Relaxed structures from a DFT study of an O vacancy in amorphous In-Zn oxide (In:Zn = 5:1)

They can include metastable forms and reference structures, such as a clean host or a free molecule. Learned potentials proposed many of the starting structures, and made any amorphous part.

A periodic cell (In60O101Zn12), relaxed in HSE06:
173
Lattice="13.2354 0 0 0 13.2354 0 0 0 13.2354" pbc="T T T"
O 10.995 3.034 0.026
O 3.234 4.426 0.167
In 6.855 6.234 0.42
O 0.724 11.696 0.416
Zn 0.127 6.315 0.612
In 7.603 13.124 0.602
O 8.292 1.876 0.682
In 12.931 3.035 0.719
O 4.866 6.911 0.821
O 11.331 10.443 0.828
O 9.066 8.575 0.873
O 6.598 4.17 1.115
In 4.107 8.909 1.075
O 5.58 12.887 1.095
O 0.155 1.021 1.212
O 11.22 6.211 1.241
In 11.162 8.428 1.273
Zn 4.752 3.674 1.389
In 12.093 12.349 1.421
O 3.49 2.139 1.504
O 3.912 10.923 1.601
O 1.633 9.392 1.703
O 6.308 9.408 1.777
Zn 2.252 4.959 1.856
In 1.899 11.414 2.154
O 0.93 3.634 2.328
O 7.822 12.048 2.401
In 7.751 2.995 2.453
O 7.017 6.692 2.531
O 10.586 13.234 2.49
In 4.497 0.781 2.735
In 1.34 7.532 2.69
In 8.096 8.506 2.651
In 1.637 1.669 2.77
O 11.443 3.549 2.85
O 3.999 4.808 2.841
In 5.897 11.213 2.816
In 10.493 5.485 3.036
O 12.377 8.132 3.023
O 2.616 13.091 2.963
In 5.002 6.565 3.052
O 3.533 8.01 3.094
O 0.005 11.742 3.226
O 5.897 2.342 3.405
O 8.692 4.559 3.43
In 10.789 1.728 3.582
O 8.686 1.704 3.812
O 9.508 7.3 3.777
In 9.371 12.146 3.834
O 13.067 1.665 4.007
In 12.588 9.937 4.14
O 10.527 10.444 4.056
O 5.445 12.828 4.245
O 3.088 2.106 4.321
Zn 4.334 3.543 4.33
In 12.998 3.83 4.319
O 7.823 9.655 4.31
O 0.962 5.709 4.364
O 5.017 10.11 4.513
In 7.91 6.062 4.63
O 1.184 8.652 4.575
In 6.996 0.985 4.81
O 11.455 5.395 4.916
In 3.177 9.116 4.918
O 5.93 6.724 5.011
In 12.896 13.05 4.991
O 10.849 0.257 5.198
In 12.75 7.044 5.17
In 9.647 9.04 5.338
O 8.105 12.57 5.472
In 6.367 8.767 5.58
O 3.841 4.795 5.714
O 11.683 8.649 5.851
O 13.065 11.098 5.894
Zn 5.005 11.552 5.909
Zn 2.279 1.914 6.032
O 1.249 0.311 6.24
O 0.874 3.429 6.205
In 1.874 5.279 6.231
O 8.257 7.722 6.162
O 11.255 2.966 6.28
Zn 10.207 4.574 6.327
O 6.468 2.267 6.379
O 8.197 4.935 6.416
O 4.101 8.082 6.487
O 3.146 10.649 6.471
In 4.832 6.13 6.924
In 10.278 1.215 6.982
O 0.272 6.447 7.049
O 6.599 10.139 7.049
In 1.548 11.764 7.113
O 9.86 10.295 7.287
In 11.996 10.02 7.426
In 8.039 11.644 7.355
O 5.498 12.546 7.529
In 5.26 1.307 7.713
O 3.336 1.989 7.738
In 12.81 2.845 7.811
In 7.261 3.609 7.848
In 8.375 6.649 7.899
Zn 3.669 9.303 7.932
O 12.106 0.882 7.999
O 2.881 5.695 8.043
O 10.311 5.729 7.96
O 9.014 0.068 8.133
O 6.206 7.143 8.2
O 9.206 2.838 8.268
O 5.31 4.48 8.453
O 0.059 11.227 8.528
In 12.139 6.394 8.584
Zn 6.695 9.198 8.82
O 11.563 8.52 8.925
O 2.73 12.28 8.943
In 3.32 3.795 9.048
O 1.221 2.836 9.187
Zn 4.73 11.809 9.207
O 6.562 1.875 9.264
O 4.924 9.874 9.345
O 12.134 4.202 9.36
O 7.908 5.151 9.362
O 8.409 8.09 9.447
O 2.338 8.981 9.376
In 9.711 9.759 9.418
O 7.843 10.851 9.421
In 2.167 0.981 9.554
In 2.184 6.891 9.604
In 9.933 4.296 9.685
In 8.631 1.354 9.753
In 11.852 13.031 9.758
In 5.985 5.937 9.937
In 1.391 10.96 10.127
O 0.194 6.713 10.195
O 10.717 11.394 10.271
O 10.656 1.321 10.448
O 3.665 2.16 10.414
O 4.22 7.071 10.5
O 0.593 13.117 10.581
O 2.435 5.004 10.678
Zn 5.519 1.262 10.871
In 0.521 4.099 10.879
O 10.586 6.011 10.927
Zn 7.371 11.964 10.909
O 5.428 12.528 10.914
In 12.184 8.239 11.014
In 3.955 9.138 11.061
O 8.851 3.118 11.184
O 0.003 9.978 11.274
In 8.927 7.231 11.379
O 10.206 8.953 11.47
O 8.057 0.442 11.611
O 5.858 5.182 11.847
O 2.711 10.745 11.755
O 7.088 7.763 12.124
O 1.074 2.479 12.247
In 3.804 6.077 12.347
In 10.39 11.036 12.319
In 9.967 1.46 12.43
In 7.198 3.466 12.404
O 2.994 0.311 12.464
O 5.499 2.289 12.47
O 5.218 9.981 12.546
In 0.938 0.286 12.618
In 3.319 2.408 12.576
O 8.22 11.275 12.648
O 12.909 4.84 12.687
O 2.831 8.105 12.659
In 10.668 5.013 12.819
O 8.63 5.51 12.797
In 4.301 11.956 12.798
O 11.122 12.966 12.831
In 1.104 9.586 12.955
O 12.76 7.997 13.071
In 7.23 9.547 13.128

A periodic cell (In60O101Zn12), relaxed in r2SCAN:
173
Lattice="13.2354 0 0 0 13.2354 0 0 0 13.2354" pbc="T T T"
O 10.937 2.978 0.12
O 3.366 4.31 0.146
Zn 13.219 6.304 0.35
In 6.798 6.219 0.405
O 0.718 11.686 0.431
In 7.58 13.126 0.585
O 8.304 1.862 0.672
In 12.903 3.035 0.763
O 4.815 6.899 0.842
O 9.016 8.53 0.849
O 11.274 10.455 0.872
O 6.652 4.15 1.119
In 4.053 8.888 1.092
O 0.155 1.007 1.249
O 11.177 6.211 1.169
O 5.564 12.877 1.16
O 1.58 6.318 1.317
In 11.122 8.425 1.276
Zn 4.847 3.552 1.374
In 12.094 12.352 1.44
O 3.485 2.082 1.542
O 3.893 10.916 1.605
O 1.618 9.389 1.73
O 6.283 9.385 1.759
Zn 2.424 4.699 1.879
In 1.886 11.415 2.178
O 10.541 0.05 2.409
O 0.95 3.584 2.378
O 7.828 12.036 2.387
In 7.802 2.979 2.45
O 7.003 6.669 2.542
In 8.052 8.513 2.649
In 4.483 0.769 2.832
In 1.63 1.616 2.807
O 11.483 3.577 2.795
In 5.897 11.209 2.792
O 4.133 4.697 2.86
In 1.33 7.615 2.857
In 10.499 5.505 3.001
O 12.383 8.102 3.038
In 4.974 6.537 3.076
O 2.612 13.039 3.101
O 3.502 7.989 3.152
O 13.22 11.771 3.25
O 5.937 2.321 3.428
O 8.726 4.548 3.463
In 10.822 1.747 3.564
O 9.495 7.32 3.788
In 9.383 12.18 3.805
O 8.722 1.714 3.855
O 13.045 1.664 4.026
O 10.516 10.445 4.014
In 12.574 9.961 4.149
O 3.138 2.089 4.345
In 13.018 3.854 4.296
O 0.976 5.821 4.334
O 7.796 9.691 4.315
O 5.466 12.803 4.33
Zn 4.418 3.51 4.402
O 5.008 10.1 4.452
In 7.878 6.062 4.62
O 1.161 8.76 4.686
In 7.01 1.012 4.847
O 11.442 5.387 4.901
In 3.179 9.177 4.932
O 5.911 6.753 5.034
In 12.902 13.082 5.055
O 10.835 0.222 5.162
In 12.692 7.043 5.211
In 9.629 9.041 5.308
O 8.142 12.598 5.481
In 6.334 8.818 5.617
O 3.862 4.817 5.711
O 11.662 8.682 5.85
O 13.078 11.121 5.919
Zn 5.035 11.557 5.872
Zn 2.395 1.925 6.087
O 0.911 3.45 6.15
O 11.239 2.971 6.191
In 1.888 5.316 6.215
O 8.2 7.789 6.195
O 1.262 0.381 6.306
Zn 10.144 4.55 6.291
O 8.125 4.928 6.418
O 6.348 2.159 6.454
O 4.137 8.161 6.509
O 3.214 10.747 6.474
In 10.237 1.236 6.925
In 4.834 6.173 6.951
O 6.416 10.422 6.977
O 0.259 6.439 7.064
In 1.556 11.795 7.127
O 9.849 10.278 7.265
In 8.156 11.622 7.325
In 12.002 10.033 7.438
In 5.304 0.863 7.734
In 12.821 2.842 7.736
O 3.424 1.952 7.776
O 12.091 0.883 7.909
In 7.15 3.552 7.868
O 10.288 5.734 7.899
In 8.34 6.64 7.896
Zn 3.655 9.372 7.944
O 2.885 5.727 8.037
O 9.065 0.048 8.149
O 9.169 2.836 8.208
O 6.188 7.256 8.239
O 5.313 4.571 8.48
O 0.014 11.292 8.549
In 12.115 6.365 8.609
Zn 6.649 9.24 8.816
O 11.548 8.525 8.909
In 3.371 3.791 9.031
O 2.734 12.255 8.953
O 1.232 2.854 9.134
O 6.572 1.846 9.259
O 12.119 4.192 9.296
O 4.909 9.973 9.341
Zn 4.701 11.905 9.277
O 7.885 5.156 9.373
O 8.401 8.093 9.443
O 2.315 9.019 9.358
In 9.699 9.742 9.424
O 7.809 10.835 9.378
In 2.199 1 9.503
In 9.914 4.293 9.632
In 2.172 6.906 9.608
In 8.647 1.362 9.747
In 11.86 13.025 9.687
In 5.994 6.014 10.005
In 1.367 10.992 10.148
O 0.18 6.737 10.216
O 10.669 11.414 10.235
O 10.694 1.343 10.414
O 3.669 2.175 10.447
O 4.194 7.087 10.524
O 0.601 13.15 10.537
O 2.413 5.01 10.69
Zn 5.514 1.29 10.842
In 0.513 4.033 10.84
O 10.578 6.011 10.881
Zn 7.394 11.958 10.897
In 12.166 8.277 10.992
O 5.458 12.541 10.974
In 3.947 9.161 11.058
O 8.895 3.126 11.183
O 13.173 10.052 11.294
In 8.913 7.219 11.377
O 10.183 8.965 11.475
O 8.122 0.417 11.607
O 2.694 10.764 11.764
O 5.833 5.15 11.872
O 7.028 7.74 12.063
O 1.05 2.465 12.269
In 10.425 11.041 12.3
In 10.004 1.411 12.419
In 7.205 3.449 12.387
In 3.674 6.075 12.395
O 2.949 0.281 12.475
O 5.545 2.199 12.521
O 5.211 9.991 12.546
In 0.866 0.284 12.597
In 3.324 2.349 12.588
O 12.786 4.746 12.583
O 2.803 8.147 12.623
O 8.23 11.265 12.629
In 10.592 4.926 12.766
O 8.589 5.506 12.77
In 4.285 11.958 12.833
O 11.266 12.958 12.761
In 1.088 9.592 12.962
O 12.7 8.065 13.05
In 7.218 9.53 13.098

A periodic cell (In60O101Zn12), relaxed in HSE06:
173
Lattice="13.2354 0 0 0 13.2354 0 0 0 13.2354" pbc="T T T"
O 10.938 2.991 0.115
O 3.364 4.33 0.12
In 6.818 6.226 0.409
Zn 13.211 6.302 0.352
O 0.721 11.689 0.416
In 7.58 13.113 0.596
O 8.3 1.833 0.691
In 12.909 3.014 0.723
O 4.835 6.909 0.834
O 9.048 8.574 0.896
O 11.294 10.453 0.85
O 6.66 4.147 1.1
In 4.073 8.893 1.084
O 0.157 1.001 1.218
O 11.172 6.205 1.195
O 5.57 12.869 1.15
In 11.143 8.431 1.276
Zn 4.844 3.583 1.369
O 1.551 6.329 1.351
In 12.093 12.349 1.422
O 3.492 2.11 1.534
O 3.893 10.908 1.596
O 1.614 9.401 1.718
O 6.295 9.4 1.772
Zn 2.409 4.703 1.857
In 1.886 11.417 2.156
O 0.927 3.574 2.347
In 7.787 2.971 2.445
O 7.826 12.031 2.393
O 10.582 0.013 2.477
O 6.997 6.681 2.53
In 8.057 8.5 2.662
In 4.482 0.782 2.811
In 1.623 1.622 2.791
O 11.451 3.557 2.843
O 4.128 4.726 2.846
In 5.891 11.218 2.791
In 1.334 7.643 2.861
In 10.478 5.48 3.01
O 12.389 8.125 3.041
O 2.615 13.057 3.032
In 4.981 6.553 3.069
O 3.516 8.001 3.141
O 13.229 11.756 3.236
O 5.932 2.313 3.415
O 8.688 4.557 3.438
In 10.806 1.731 3.588
O 8.709 1.716 3.843
O 9.481 7.293 3.812
In 9.377 12.152 3.812
O 13.053 1.66 4.015
O 10.518 10.44 4.051
In 12.575 9.962 4.155
O 3.113 2.091 4.333
In 13.016 3.847 4.283
O 0.953 5.814 4.347
O 7.816 9.661 4.325
O 5.461 12.811 4.306
Zn 4.365 3.529 4.381
O 5.024 10.1 4.457
In 7.876 6.054 4.63
O 1.188 8.775 4.672
In 7.011 1.005 4.836
O 11.432 5.378 4.898
In 3.202 9.173 4.929
O 5.924 6.759 5.024
In 12.896 13.069 5.019
O 10.848 0.251 5.202
In 12.675 7.026 5.206
In 9.638 9.02 5.317
O 8.135 12.584 5.468
In 6.352 8.819 5.617
O 3.833 4.853 5.694
O 11.67 8.668 5.851
O 13.055 11.123 5.908
Zn 5.044 11.555 5.872
Zn 2.358 1.912 6.075
O 0.888 3.452 6.152
In 1.863 5.311 6.221
O 8.205 7.793 6.218
O 1.249 0.346 6.273
O 11.238 2.974 6.26
Zn 10.157 4.561 6.319
O 6.378 2.151 6.448
O 8.134 4.932 6.421
O 4.153 8.161 6.498
O 3.209 10.736 6.471
In 4.82 6.176 6.937
In 10.272 1.232 6.975
O 6.445 10.415 6.977
O 0.229 6.424 7.057
In 1.551 11.778 7.106
O 9.864 10.282 7.278
In 8.175 11.626 7.319
In 12.005 10.024 7.432
In 5.301 0.888 7.719
O 3.413 1.961 7.761
In 12.815 2.856 7.758
In 7.158 3.548 7.859
O 10.284 5.742 7.93
In 8.334 6.639 7.906
Zn 3.666 9.363 7.942
O 12.101 0.896 7.987
O 2.872 5.726 8.031
O 9.043 0.069 8.143
O 9.164 2.843 8.242
O 6.178 7.232 8.232
O 5.296 4.555 8.458
O 0.068 11.225 8.524
In 12.113 6.368 8.619
Zn 6.665 9.25 8.812
O 11.542 8.531 8.912
O 2.721 12.268 8.941
In 3.356 3.782 9.02
O 1.223 2.841 9.135
O 6.563 1.851 9.247
O 12.126 4.201 9.316
O 4.919 9.964 9.344
Zn 4.69 11.897 9.266
O 7.867 5.149 9.357
O 8.399 8.096 9.445
O 2.347 8.994 9.368
In 9.707 9.745 9.427
O 7.837 10.844 9.374
In 2.188 0.998 9.483
In 9.9 4.299 9.645
In 2.175 6.896 9.611
In 8.628 1.367 9.755
In 11.85 13.049 9.754
In 5.971 5.982 9.968
In 1.389 10.983 10.134
O 0.178 6.772 10.199
O 10.71 11.398 10.256
O 10.659 1.34 10.448
O 3.643 2.165 10.436
O 4.197 7.076 10.533
O 0.603 13.141 10.553
O 2.401 5.003 10.664
Zn 5.504 1.281 10.829
In 0.52 4.025 10.841
O 10.553 5.985 10.894
Zn 7.379 11.958 10.895
In 12.176 8.306 10.985
O 5.446 12.535 10.964
In 3.957 9.157 11.056
O 8.867 3.134 11.193
O 13.23 10.029 11.286
In 8.918 7.224 11.373
O 10.188 8.962 11.468
O 8.098 0.42 11.602
O 2.715 10.766 11.747
O 5.854 5.18 11.857
O 7.074 7.761 12.113
O 1.063 2.459 12.259
In 10.391 11.042 12.316
In 9.965 1.431 12.437
In 7.186 3.473 12.37
In 3.716 6.088 12.393
O 2.987 0.288 12.507
O 5.535 2.235 12.481
O 5.22 9.984 12.546
In 0.927 0.277 12.601
In 3.338 2.361 12.58
O 12.791 4.738 12.579
O 2.828 8.153 12.632
O 8.215 11.264 12.634
In 10.595 4.939 12.784
O 8.604 5.529 12.781
In 4.299 11.946 12.826
O 11.164 12.958 12.805
O 12.695 8.063 13.04
In 1.106 9.583 12.958
In 7.224 9.538 13.128
